Relaxed crystal structures

CaVO3 (Pnma), relaxed in HSE06:
{"group": "Pnma", "cell": {"a": 5.398, "b": 7.467, "c": 5.31}, "sites": [["Ca", "4c", 0.0389, 0.25, 0.9917], ["V", "4b", 0, 0, 0.5], ["O", "4c", 0.4881, 0.25, 0.0672], ["O", "8d", 0.2918, 0.0359, 0.7175]]}

CaO2 (C2/c), relaxed in HSE06:
{"group": "C2/c", "cell": {"a": 7.105, "b": 3.566, "c": 6.687, "beta": 118.67}, "sites": [["Ca", "4e", 0, 0.1589, 0.25], ["O", "8f", 0.3328, 0.1576, 0.9821]]}

CaV2O4 (I41/amd), relaxed in HSE06:
{"group": "I4_1/amd", "origin": 2, "cell": {"a": 6.04, "c": 9.199}, "sites": [["Ca", "4a", 0, 0.75, 0.125], ["V", "8d", 0, 0, 0.5], ["O", "16h", 0, 0.0327, 0.2729]]}
